Relaxed structures: amorphous Sb57Ge10Se28S5

A learned potential made each cell by melting and quenching, and DFT then relaxed it at 0 K.

A cell of the glass, with its volume free (Ge10S5Sb56Se28), relaxed in r2SCAN+rVV10:
99
Lattice="14.4374 0 0 0 14.4374 0 0 0 14.4374" pbc="T T T"
Sb 11.936 0.926 0.338
Sb 12.162 3.797 0.627
S 0.24 3.751 0.697
Se 10.221 12.011 0.653
Se 14.032 12.285 0.828
Se 6.118 1.428 0.926
Se 5.437 10.205 0.889
Ge 3.178 11.29 1.056
Sb 8.833 4.203 1.45
Sb 6.444 5.92 1.35
Se 12.009 7.211 1.563
Sb 3.774 0.633 1.82
Sb 7.289 12.995 2.189
Sb 7.941 8.156 2.418
S 3.873 7.865 2.717
Ge 0.844 4.195 2.824
Se 3.22 4.037 2.852
Sb 12.907 11.214 2.916
Sb 11.106 0.606 3.11
Sb 10.089 6.348 3.062
Se 0.433 0.588 3.239
Se 0.521 6.477 3.473
Se 5.074 13.51 3.521
Sb 2.309 11.714 3.567
S 0.489 10.047 3.662
Ge 8.527 0.387 3.778
Sb 7.577 2.907 3.848
Sb 11.66 3.306 3.874
Se 8.09 11.3 4.006
Sb 4.466 9.851 4.203
Ge 14.191 2.589 4.334
Sb 3.103 6.243 4.385
Sb 13.085 13.606 4.655
S 6.115 5.791 4.802
Sb 7.036 8.087 5.165
Sb 11.506 8.326 5.235
Ge 8.564 13.036 5.626
Sb 4.115 1.846 5.747
Sb 9.454 3.942 5.74
Sb 13.117 5.937 5.832
Se 2.848 8.821 6.024
Se 10.77 12.262 6.196
Se 4.836 11.762 6.616
Sb 0.522 2.901 6.856
Sb 9.339 7.397 6.85
Sb 1.922 0.419 7
Sb 6.49 4.913 7.126
Sb 13.055 9.881 7.17
Sb 3.711 4.191 7.348
Sb 6.341 0.893 7.388
Sb 9.298 1.668 7.445
Sb 0.289 7.578 7.646
Sb 7.09 12.566 7.894
Se 11.756 4.967 8.112
Sb 4.135 9.7 8.094
Sb 8.793 9.841 8.198
Sb 12.567 1.924 8.34
Se 5.811 7.118 8.268
Se 1.918 11.324 8.528
Ge 11.222 12.589 8.626
Se 13.292 13.807 8.652
Sb 11.341 10.021 9.52
Se 9.353 13.716 9.621
Ge 4.087 3.064 9.735
Sb 8.438 3.441 9.72
Sb 2.149 1.127 9.789
Sb 13.1 6.46 9.764
Ge 6.23 1.849 9.855
Sb 0.964 4.726 10.124
Sb 9.599 6.722 10.324
Sb 7.335 8.462 10.311
Sb 3.304 12.932 10.308
Sb 0.482 10.356 10.526
Sb 2.268 8.01 10.815
Sb 13.86 2.463 10.978
Sb 10.459 2.066 11.277
Sb 4.742 5.204 11.282
Se 5.824 0.139 11.601
Se 4.696 10.398 11.669
Se 1.277 12.444 11.866
Se 12.064 13.032 12.036
Sb 11.917 4.365 12.2
Se 8.467 10.023 12.295
Se 6.56 3.823 12.608
Sb 0.835 6.149 12.599
Sb 9.507 13.053 12.594
Sb 9.39 6.13 13.087
Ge 5.306 1.898 13.169
S 12.38 9.444 13.178
Sb 6.488 11.473 13.222
Sb 3.786 8.523 13.272
Se 2.966 2.348 13.393
Se 6.911 7.134 13.543
Sb 3.265 4.99 13.74
Sb 9.27 1.313 13.768
Ge 12.222 11.562 13.897
Se 1.775 9.774 14.321
Se 3.364 13.367 14.301
Sb 10.375 8.554 14.41

A cell of the glass, with its volume free (Ge10S5Sb58Se28), relaxed in r2SCAN+rVV10:
101
Lattice="14.4812 0 0 0 14.4812 0 0 0 14.4812" pbc="T T T"
Sb 2.904 0.557 0.141
Se 13.416 7.305 0.204
Ge 8.526 11.905 0.255
Sb 11.195 2.203 0.422
Se 2.668 7.487 0.438
Sb 7.265 1.123 0.734
Sb 0.387 13.707 0.779
Sb 4.905 13.145 1.002
Sb 3.316 10.762 1.242
Se 0.593 3.949 1.271
Sb 4.612 5.351 1.429
Sb 8.836 3.593 1.66
S 11.909 11.85 1.798
Se 6.324 7.292 1.993
Se 3.194 1.732 2.488
Sb 12.867 3.277 2.53
Se 10.332 5.908 2.565
Se 8.215 12.342 2.606
Sb 1.21 7.612 2.694
Sb 10.855 13.932 2.802
Sb 1.394 12.139 2.967
Sb 13.561 0.537 3.066
Sb 11.706 9.825 3.213
Sb 6.012 1.653 3.307
Se 6.205 4.252 3.273
Sb 2.129 4.924 3.32
Sb 8.761 9.933 3.581
Ge 5.689 9.109 3.66
Se 8.881 2.002 3.978
Ge 3.351 8.282 4.278
Sb 2.952 14.218 4.294
Ge 11.168 6.013 4.725
Se 13.393 6.846 4.978
Se 12.673 11.248 5.191
Ge 10.866 12.876 5.338
Sb 4.848 11.672 5.43
Se 6.857 13.641 5.374
Sb 14.353 4.431 5.489
Sb 0.741 1.164 5.552
Se 3.934 6.325 5.594
Sb 6.368 7.415 5.699
Se 9.609 7.595 5.663
Sb 8.52 3.815 5.913
S 4.488 2.358 5.952
Se 2.582 9.89 5.98
Se 11.128 4.045 6.105
Sb 8.753 11.218 6.223
Sb 11.805 0.079 7.182
Sb 5.747 0.505 7.317
Ge 10.34 9.278 7.253
Sb 6.256 9.884 7.308
Sb 14.432 13.421 7.267
Se 3.685 13.132 7.388
Sb 12.998 9.104 7.506
Sb 2.597 2.432 7.551
Sb 1.607 5.182 7.67
Se 8.491 2.1 7.947
Ge 2.195 8.497 8.144
Sb 13.202 2.749 8.624
Se 6.843 5.505 8.833
Se 12.66 6.817 8.834
S 4.359 8.038 9.025
Sb 10.715 12.654 9.049
S 9.352 8.703 9.213
Se 7.116 13.012 9.253
Sb 0.671 0.734 9.446
Sb 10.113 6.35 9.366
Sb 4.271 5.635 9.498
Sb 13.186 11.28 9.554
S 5.101 2.434 9.749
Ge 7.199 3.308 9.706
Se 2.06 10.542 9.699
Sb 4.744 11.839 9.656
Sb 0.137 4.694 10.213
Sb 11.039 2.823 10.603
Se 3.573 13.817 11.132
Se 0.871 7.667 11.282
Sb 11.059 14.471 11.301
Sb 7.629 14.22 11.448
Ge 5.264 0.968 11.515
Se 1.776 3.024 11.545
Sb 12.354 9.277 11.511
Se 13.759 14.233 11.541
Sb 2.9 9.185 11.812
Sb 6.642 7.251 12.011
Sb 9.94 10.75 12.019
Se 5.814 10.781 12.042
Se 4.469 5.835 12.12
Sb 10.659 6.585 12.194
Sb 8.156 2.978 12.275
Sb 12.356 3.999 12.893
Sb 0.049 1.906 13.135
Sb 0.883 6.123 13.438
Ge 6.531 12.634 13.385
Sb 8.371 5.544 13.522
Sb 1.526 11.123 13.485
Sb 5.497 2.688 13.582
Sb 10.92 12.842 13.813
Sb 13.461 9.863 14.123
Sb 6.19 8.955 14.269
Sb 9.111 9.309 14.435

A cell of the glass, with its volume free (Ge10S5Sb56Se28), relaxed in r2SCAN+rVV10:
99
Lattice="14.3784 0 0 0 14.3784 0 0 0 14.3784" pbc="T T T"
Sb 13.017 7.996 0.087
Se 1.937 0.866 0.381
Sb 8.802 3.026 0.54
Sb 9.211 5.953 0.534
Sb 3.953 4.564 0.88
Sb 4.922 9.057 1.029
S 5.412 2.578 1.24
Sb 12.962 0.62 1.355
Sb 1.407 3.249 1.425
Sb 5.422 13.744 1.929
Se 1.508 12.007 2.04
Se 1.041 6.269 2.149
Ge 1.363 8.826 2.066
Se 12.007 11.118 2.061
Se 12.33 4.129 2.238
Sb 6.045 6.651 2.178
Sb 8.298 11.189 2.342
Se 10.505 0.859 2.352
Ge 2.698 14.057 2.373
Sb 9.858 6.388 3.344
Se 5.872 11.554 3.262
Ge 5.804 2.728 3.439
Ge 13.51 5.822 3.441
Se 12.1 7.765 3.357
Sb 7.917 8.523 3.509
Se 3.421 9.127 3.532
Sb 13.701 12.507 3.499
Se 6.387 0.512 4.031
Se 7.746 3.974 4.032
Se 1.437 0.808 4.087
Sb 3.881 6.436 4.161
Se 3.931 3.577 4.535
Sb 11.029 2.254 4.563
Sb 0.037 10.122 4.956
Sb 2.592 11.5 5.294
S 13.973 4.908 5.404
Sb 9.564 12.239 5.734
Sb 13.211 0.985 6.016
S 5.531 6.619 6.02
Sb 3.154 0.8 6.057
Sb 5.994 9.025 6.107
Se 10.053 9.7 6.194
Se 9.425 1.15 6.292
Sb 11.551 5.02 6.323
Sb 7.408 2.912 6.443
Se 1.763 7.735 6.579
Ge 3.395 9.503 6.933
Ge 11.898 13.148 6.873
Se 1.817 13.195 7.256
Sb 5.287 12.179 7.407
Se 8.696 4.941 7.46
Sb 13.704 11.246 7.463
Sb 2.992 4.778 7.645
Sb 1.408 2.336 7.846
Ge 11.642 9.684 8.028
Sb 7.954 12.995 8.076
Sb 11.897 2.67 8.186
Sb 7.922 8.37 8.213
Sb 12.58 7.109 8.292
Sb 0.966 8.031 9.019
Sb 5.14 3.507 9.082
Ge 4.072 13.598 9.332
Sb 4.352 9.975 9.393
Sb 11.154 13.721 9.377
Ge 3.317 1.566 9.514
Sb 6.18 6.43 9.626
Se 13.715 3.532 9.74
Sb 7.994 10.744 9.828
Sb 9.638 4.137 9.911
Se 1.971 5.782 9.887
Sb 10.845 10.9 10.304
Se 13.595 13.895 10.289
Sb 7.67 1.95 10.433
Sb 2.537 11.82 10.741
Sb 13.958 11.381 10.888
Sb 12.115 6.108 10.973
Se 5.895 13.832 11.032
Ge 8.131 5.883 11.35
S 2.354 1.121 11.491
Sb 9.905 8 11.51
Sb 4.219 7.144 11.63
Se 13.868 7.834 11.968
Sb 9.429 0.174 12.054
Sb 5.788 11.085 12.253
Sb 4.216 4.227 12.362
Sb 10.708 2.737 12.705
Sb 7.068 3.784 12.663
Sb 4.222 0.408 12.98
Sb 13.392 1.68 12.996
Se 6.202 8.399 13.04
Se 0.334 3.896 13.497
Se 14.221 11.701 13.466
Sb 3.324 11.988 13.519
Sb 8.207 11.629 13.768
Se 10.562 8.846 13.876
S 7.981 14.078 14.096
Sb 11.937 5.293 14.283
Se 2.649 8.391 14.333
Sb 11.933 12.643 14.327

A cell of the glass, with its volume free (Ge10S5Sb58Se28), relaxed in r2SCAN+rVV10:
101
Lattice="14.5028 0 0 0 14.5028 0 0 0 14.5028" pbc="T T T"
Sb 9.673 9.659 0.235
Se 11.117 7.128 0.511
Se 3.605 6.846 0.708
Ge 1.261 7.436 0.798
S 11.182 14.286 0.761
Se 11.663 3.755 1.037
Sb 14.234 3.584 1.347
Sb 7.89 6.154 1.299
Se 6.095 13.484 1.264
Sb 12.721 9.987 1.702
Se 0.096 11.845 1.725
Se 2.392 14.239 1.727
Sb 9.304 0.765 1.979
Sb 4.605 1.007 2.148
Sb 7.474 8.939 2.057
Sb 5.429 4.874 2.23
Se 3.53 10.393 2.209
Se 13.757 1.218 2.509
Sb 10.735 11.701 3.004
Sb 11.134 2.593 3.328
Ge 0.729 7.52 3.319
Se 6.892 2.93 3.369
Se 2.512 2.981 3.39
Se 13.959 5.314 3.422
Sb 11.574 6.727 3.477
Sb 8.944 4.567 3.557
Sb 6.147 12.262 3.573
Sb 1.45 10.857 3.656
Sb 4.983 7.988 4.102
Ge 13.145 8.811 4.143
Sb 9.505 9.39 4.199
Ge 0.813 1.544 4.282
Sb 8.509 13.512 4.699
Sb 4.728 0.01 4.865
Sb 2.733 6.312 4.856
Sb 1.997 13.655 4.952
Sb 12.608 11.96 5.195
S 12.007 14.38 5.34
Sb 3.921 3.517 5.619
S 6.575 6.968 5.745
Se 4.093 9.839 5.713
Sb 14.121 2.951 6.165
Ge 9.345 4.354 6.292
Sb 7.32 1.17 6.419
S 9.711 2.115 6.4
Sb 11.674 5.979 6.402
Sb 8.411 11.132 6.352
Sb 2.804 8.002 7.235
Sb 9.767 7.963 7.171
Sb 13.434 0.413 7.279
Sb 13.782 7.989 7.31
Se 1.188 11.235 7.529
Sb 10.963 11.828 7.538
Ge 5.279 6.911 7.61
Sb 4.987 12.504 7.613
Sb 2.005 2.865 7.698
Sb 2.285 13.596 7.829
Ge 7.79 4.634 8.237
Se 5.357 4.58 8.27
Se 1.905 5.383 8.594
Sb 11.699 9.327 8.79
Sb 7.053 14.082 8.87
Sb 11.732 1.818 9.115
Sb 11.793 4.78 9.117
Se 6.35 7.997 9.487
Sb 8.684 6.75 9.573
Sb 4.409 10.491 9.628
Sb 14.187 6.302 9.678
Se 8.677 3.04 9.867
Sb 0.322 10.622 9.939
S 13.341 12.574 10.222
Sb 6.028 1.833 10.478
Se 13.95 2.025 10.502
Sb 8.745 10.438 10.713
Sb 0.663 14.2 10.819
Se 3.433 1.331 10.917
Se 2.52 11.703 11.052
Sb 9.678 0.006 11.21
Sb 6.205 11.593 11.604
Sb 2.731 3.742 11.677
Se 2.325 7.905 11.738
Se 11.506 4.162 11.919
Sb 5.399 5.045 11.943
Sb 8.983 4.641 11.964
Se 8.973 8.505 12.439
Sb 10.434 12.054 12.434
Sb 7.21 0.377 12.718
Sb 12.585 7.273 12.891
Ge 4.338 7.385 12.923
Se 13.721 9.742 12.91
Sb 11.168 1.458 13.33
Se 0.367 13.826 13.38
Ge 1.442 9.203 13.589
Sb 5.544 9.725 13.707
Sb 2.935 13.57 13.808
Se 0.054 5.849 13.865
Sb 8.58 2.51 14.154
Se 2.68 3.17 14.222
Se 8.541 12.02 14.203
Sb 5.285 3.315 14.306
Ge 3.148 10.88 14.345

A cell of the glass, with its volume free (Ge10S5Sb56Se28), relaxed in r2SCAN+rVV10:
99
Lattice="14.4353 0 0 0 14.4353 0 0 0 14.4353" pbc="T T T"
Sb 4.731 7.813 0.278
Se 11.957 4.359 0.351
Se 5.343 5.282 0.4
Sb 1.312 5.363 0.489
Se 8.297 0.679 0.631
Sb 1.772 1.125 0.633
Se 9.313 10.122 0.919
Se 5.004 1.636 1.217
Ge 4.539 12.074 1.176
Se 2.651 10.51 1.47
Sb 8.717 4.262 1.672
Sb 12.469 1.74 1.916
Se 6.277 10.641 2.001
Sb 3.529 4.597 2.189
Sb 12.778 11.901 2.211
Sb 12.594 5.561 2.723
S 0.108 2.757 2.862
Sb 7.965 6.8 2.89
S 0.012 8.283 3.029
Se 1.502 13.652 2.963
Se 3.679 7.023 3.153
Sb 10.522 10.434 3.198
Sb 6.477 3.252 3.278
Sb 4.707 13.766 3.398
Se 10.595 3.865 3.623
Sb 10.661 7.606 3.608
Sb 7.612 13.448 3.749
Sb 0.286 10.621 3.917
Ge 0.32 0.838 4.204
Sb 5.228 9.644 4.175
Se 12.421 0.372 4.273
Sb 1.397 6.918 4.546
Sb 8.02 1.566 5.024
Sb 3.863 1.755 4.952
Se 7.387 5.432 5.123
Se 4.101 11.778 5.095
Se 7.539 9.713 5.359
Se 13.077 6.113 5.674
S 12.92 10.343 5.699
Ge 9.726 4.95 5.795
Ge 10.851 7.132 6.316
Sb 7.096 12.161 6.3
Sb 3.829 5.183 6.48
Sb 1.839 8.997 6.531
Sb 1.551 1.109 6.591
Sb 13.926 3.781 6.678
Sb 12.964 12.64 6.685
Sb 1.471 12.651 6.673
Sb 5.836 1.22 6.919
Se 9.558 12.579 7.2
Se 9.755 3.228 7.442
Sb 9.926 9.939 7.462
Sb 4.29 7.889 7.564
Sb 5.618 3.798 8.297
Sb 1.577 5.077 8.311
Sb 14.22 7.736 8.27
Se 12.615 1.036 8.691
Sb 8.149 6.83 8.745
Sb 12.022 3.607 8.829
Sb 4.611 10.957 8.998
Se 12.826 12.115 9.249
Sb 7.819 9.557 9.428
Sb 12.102 9.62 9.39
Sb 1.725 11.738 9.402
Sb 3.114 2.913 9.56
Se 10.701 6.76 9.688
Sb 5.574 13.476 9.976
Sb 8.403 12.683 10.127
Sb 3.22 7.243 10.258
Sb 9.037 1.041 10.409
Se 0.849 8.408 10.515
Sb 1.928 14.385 10.521
Sb 6.323 6.16 10.893
Sb 13.491 0.627 11.145
Sb 14.333 3.416 11.219
Sb 6.467 1.973 11.477
Sb 4.209 9.669 11.514
Ge 10.45 10.483 11.541
S 9.821 3.843 11.671
Se 3.653 3.964 11.901
Ge 10.769 5.855 11.887
S 10.636 0.595 12.197
Sb 6.692 8.524 12.46
Se 12.297 11.843 12.594
Sb 7.641 4.297 12.704
Sb 13.254 5.551 12.827
Se 8.288 11.987 12.75
Sb 5.256 12.714 12.895
Ge 1.725 3.249 13.187
Sb 2.417 13.422 13.163
Sb 1.582 10.582 13.545
Se 9.433 6.929 13.585
Se 2.365 7.331 13.602
Ge 10.608 9.034 13.609
Ge 6.268 0.677 13.828
Sb 10.058 13.437 14.001
Se 13.747 0.461 14.429
Se 12.761 8.423 14.421
Ge 13.467 10.718 14.396

A cell of the glass, with its volume free (Ge10S5Sb58Se28), relaxed in r2SCAN+rVV10:
101
Lattice="14.5876 0 0 0 14.5876 0 0 0 14.5876" pbc="T T T"
Se 4.623 6.735 0.241
Sb 10.436 5.331 0.368
Se 1.013 8.898 0.391
Ge 2.288 6.84 0.526
Se 1.935 14.581 0.529
Sb 13.324 7.515 0.582
Sb 13.759 11.617 0.612
Sb 9.928 13.197 0.669
Sb 7.606 5.513 0.786
Se 3.709 11.084 1.096
Sb 12.556 14.161 1.28
Sb 5.754 1.569 1.405
Se 3.446 2.996 1.391
Sb 11.031 2.86 1.723
Sb 13.749 3.894 2.009
Sb 12.115 9.695 2.031
Ge 2.833 13.014 2.069
Se 1.734 6.223 2.763
Sb 6.595 12.616 2.915
Se 8.478 14.361 2.906
S 8.297 7.985 3.108
Sb 0.142 1.432 3.188
Sb 7.295 4.118 3.313
Se 4.518 14.316 3.298
Sb 3.573 4.533 3.58
Sb 10.866 6.547 3.63
Se 1.131 12.505 3.645
Sb 1.505 9.895 3.847
Sb 9.011 10.243 4.001
Se 13.301 5.443 4.137
Sb 6.389 6.761 4.122
Se 13.56 9.201 4.145
Sb 10.004 3.857 4.228
Se 4.747 10.025 4.561
Sb 12.084 12.873 4.612
Sb 2.06 2.559 5.001
Sb 12.765 1.074 5.333
Sb 6.894 11.482 5.561
Se 10.263 7.018 6.137
Sb 9.652 13.002 6.074
Sb 14.381 3.964 6.331
Ge 10.246 9.437 6.267
Sb 8.583 1.028 6.368
Se 1.458 10.014 6.459
Ge 3.748 10.604 6.62
S 4.852 1.587 6.733
Se 4.118 12.989 6.686
Se 4.399 5.404 6.771
Sb 12.512 10.929 6.843
Sb 6.888 6.439 6.975
S 7.561 4.03 7.117
Sb 1.169 6.354 7.334
Sb 14.458 0.077 7.437
Ge 5.437 3.482 7.712
Sb 10.677 2.134 8.01
Se 4.901 9.101 8.065
Se 8.679 9.446 8.106
Sb 12.058 5.122 8.214
Sb 13.366 7.75 8.175
Se 0.811 2.375 8.38
Sb 4.8 0.043 8.722
Sb 10.696 12.302 8.67
Sb 7.745 14.485 8.893
Sb 12.236 0.068 9.299
S 2.316 11.16 9.73
Ge 0.922 5.498 9.89
Sb 9.445 5.611 9.933
Sb 10.335 8.416 9.928
Sb 8.56 2.458 10.017
Se 4.99 3.339 9.997
Sb 13.6 3.604 10.108
Ge 4.313 10.202 10.065
S 5.595 12.006 10.365
Sb 4.78 6.208 10.466
Sb 14.31 7.676 10.853
Se 13.767 11.481 10.995
Se 1.732 0.339 11.1
Sb 7.999 11.616 11.262
Ge 2.673 4.797 11.526
Sb 1.33 9.988 11.665
Sb 8.066 8.655 11.75
Se 4.244 8.703 11.86
Sb 10.578 1.867 12.005
Sb 7.205 5.928 11.985
Sb 11.214 4.733 12.131
Se 10.643 12.478 12.524
Sb 7.29 14.37 12.524
Sb 2.042 2.346 12.738
Sb 11.835 8.257 12.752
Ge 12.41 10.925 12.923
Sb 0.985 13.19 12.977
Sb 13.109 0.183 13.062
Sb 4.364 12.034 13.283
Sb 4.599 0.36 13.534
Se 1.192 5.47 13.471
Se 14.117 2.498 13.685
Ge 4.281 4.417 13.935
Se 6.623 3.446 14.013
Se 9.386 8.723 13.972
Sb 7.128 11.84 13.973
Sb 9.009 1.191 14.35
